Relaxed surfaces of SrBaTiSnO6 (F-43m)

Miller indices refer to the conventional cell with roughly a = 8.0 Å. A slab's termination, or an adsorbate's site, needn't be the most stable one. Unless it was free, the lattice is the bulk crystal's, which may come from another functional.

A (100) slab (3 Ba, 18 O, 3 Sn, 3 Sr and 3 Ti atoms), relaxed in r2SCAN with the first 10 atoms held:
30
Lattice="5.6914 0 0 0 5.6914 0 0 0 25.9066" pbc="T T F"
Sn 0 0 11.924
O 1.455 1.455 11.924
O 4.236 1.455 11.924
Ti 2.846 2.846 11.924
O 1.455 4.236 11.924
O 4.236 4.236 11.924
Ba 2.846 0 13.937
Sr 0 2.846 13.937
O 2.846 2.846 13.891
O 0 0 13.982
O 1.402 1.372 7.907
O 4.289 1.372 7.907
Sn 2.846 2.846 7.931
O 1.402 4.32 7.907
O 4.289 4.32 7.907
Ti 0 0 8.016
Sr 2.846 0 9.77
O 0 0 9.85
Ba 0 2.846 9.863
O 2.846 2.846 9.959
Ti 0 0 16.02
O 1.391 1.393 15.972
O 4.3 1.393 15.972
Sn 2.846 2.846 15.975
O 1.391 4.299 15.972
O 4.3 4.299 15.972
Sr 2.846 0 17.663
O 0 0 17.902
Ba 0 2.846 17.939
O 2.846 2.846 18.024

A (110) slab (4 Ba, 24 O, 4 Sn, 4 Sr and 4 Ti atoms), relaxed in r2SCAN with the first 16 atoms held:
40
Lattice="5.6914 0 0 0 8.0489 0 0 0 27.2472" pbc="T T F"
Ti 0 0 12.201
O 0 1.967 12.201
Ba 2.846 2.012 12.201
Sn 0 4.024 12.201
Sr 2.846 6.037 12.201
O 0 6.082 12.201
O 1.391 0 13.591
O 4.301 0 13.591
O 1.455 4.024 13.656
O 4.236 4.024 13.656
Sn 2.846 0 15.046
Sr 0 2.012 15.046
O 2.846 2.058 15.046
Ti 2.846 4.024 15.046
Ba 0 6.037 15.046
O 2.846 5.991 15.046
O 1.165 0.117 8.164
O 4.489 3.908 8.332
Ba 0.042 6.052 9.18
O 2.854 5.98 9.295
Sn 2.686 0.018 9.371
Sr 0.08 2.007 9.359
O 2.798 2.094 9.396
Ti 3.13 4.018 9.421
O 4.375 0.03 10.559
O 1.253 4.014 10.572
O 4.057 4.103 10.983
O 1.472 7.994 10.982
O 4.48 0.079 16.264
O 1.374 3.97 16.266
O 4.163 4.055 16.688
O 1.593 8.038 16.676
Ti 5.407 8.042 17.826
Sn 0.16 4.043 17.876
Sr 2.765 6.032 17.888
O 0.047 6.119 17.851
O 5.684 1.956 17.952
Ba 2.804 2.027 18.067
O 4.049 7.933 18.915
O 1.681 4.141 19.083

A (211) slab (7 Ba, 42 O, 7 Sn, 7 Sr and 7 Ti atoms), relaxed in r2SCAN with the first 26 atoms held:
70
Lattice="5.6914 0 0 0 13.9411 0 0 0 27.3379" pbc="T T F"
Sn 2.846 2.324 12.026
Ba 2.846 5.809 12.026
Ti 2.846 9.294 12.026
O 0 12.806 11.989
Sr 2.846 12.779 12.026
O 0 5.783 12.063
O 1.455 10.43 12.829
O 4.236 10.43 12.829
O 1.391 3.512 12.866
O 4.301 3.512 12.866
O 2.846 8.159 13.632
O 2.846 1.135 13.706
Ba 0 1.162 13.669
Ti 0 4.647 13.669
Sr 0 8.132 13.669
Sn 0 11.618 13.669
O 1.391 5.783 14.472
O 4.301 5.783 14.472
O 1.455 12.806 14.509
O 4.236 12.806 14.509
Ti 2.846 0 15.312
O 0 3.512 15.275
Sr 2.846 3.485 15.312
Sn 2.846 6.971 15.312
O 0 10.43 15.349
Ba 2.846 10.456 15.312
O 2.887 10.417 7.468
O 2.836 3.738 7.571
Ba 2.872 1.352 8.539
Sr 2.998 8.351 8.728
O 5.61 8.373 8.842
Sn 2.862 11.734 8.809
O 5.676 1.425 8.956
Ti 2.777 4.744 8.955
O 4.323 12.893 9.41
O 1.22 5.574 9.477
O 4.097 5.924 9.451
O 1.449 12.926 9.457
Ti 5.69 0.178 10.225
O 2.92 3.458 10.297
Sn 5.678 7.029 10.277
Ba 0.02 10.489 10.395
O 2.867 10.469 10.39
Sr 5.681 3.45 10.53
O 4.256 1.125 11.187
O 1.394 1.19 11.183
O 1.534 8.12 11.185
O 4.261 8.173 11.308
O 1.468 1.117 16.08
O 4.169 1.204 16.069
O 4.351 8.048 16.172
O 1.482 8.169 16.217
Sr 0.002 12.818 16.797
O 2.838 5.726 16.954
Ba 0.002 5.796 16.951
O 2.95 12.793 16.998
Sn 0 2.214 17.05
Ti 5.664 9.179 17.153
O 1.448 3.455 17.886
O 4.31 3.512 17.924
O 4.019 10.084 17.942
O 1.144 10.619 17.851
O 5.661 0.792 18.427
Ti 2.855 4.534 18.37
O 0.171 8.017 18.464
Sn 2.775 11.48 18.541
Sr 2.759 7.903 18.568
Ba 2.895 0.957 18.84
O 2.842 5.69 19.646
O 2.859 12.656 20.002

A (311) slab (5 Ba, 30 O, 5 Sn, 5 Sr and 5 Ti atoms), relaxed in r2SCAN with the first 20 atoms held:
50
Lattice="5.6914 0 0 -2.8457 9.4381 0 0 0 27.3686" pbc="T T F"
Ti 2.846 6.006 11.54
Ba 2.846 2.574 12.147
O -1.455 7.264 12.133
O 1.455 7.264 12.133
O 0 2.555 12.188
Sn 0 8.58 12.754
O 2.846 5.167 13.319
O 1.391 0.458 13.374
O 4.301 0.458 13.374
Sr 0 5.148 13.36
Ti 0 1.716 13.967
O 1.391 2.974 14.56
O 4.301 2.974 14.56
O 0 7.703 14.615
Ba 2.846 7.722 14.574
Sn 2.846 4.29 15.18
O 0 0.877 15.746
Sr 2.846 0.858 15.787
O -1.391 5.606 15.801
O 1.391 5.606 15.801
Sn 2.846 7.95 7.818
O 0 4.509 8.558
O -1.377 9.082 8.662
O 1.377 9.082 8.662
Sr 2.846 4.271 8.798
Ti 2.846 0.762 9.29
O 2.846 6.751 9.622
O 1.54 2.172 9.66
O 4.151 2.172 9.66
Ba 0 6.798 9.695
Sn 0 3.42 10.219
Sr 0 0.049 10.916
O 2.846 0.066 10.961
O 1.472 4.746 10.991
O 4.22 4.746 10.991
Ti 0 6.905 16.439
O 2.846 3.318 16.997
O -1.344 8.225 16.951
O 1.344 8.225 16.951
Ba 0 3.559 17.076
Sn 2.846 9.413 17.698
O 0 6.141 18.138
Sr 2.846 6.051 18.187
O 1.452 1.324 18.37
O 4.239 1.324 18.37
Ti 2.846 2.502 18.612
O 2.846 8.234 19.328
Ba 0 8.365 19.411
O 2.099 3.977 19.615
O 3.592 3.977 19.615
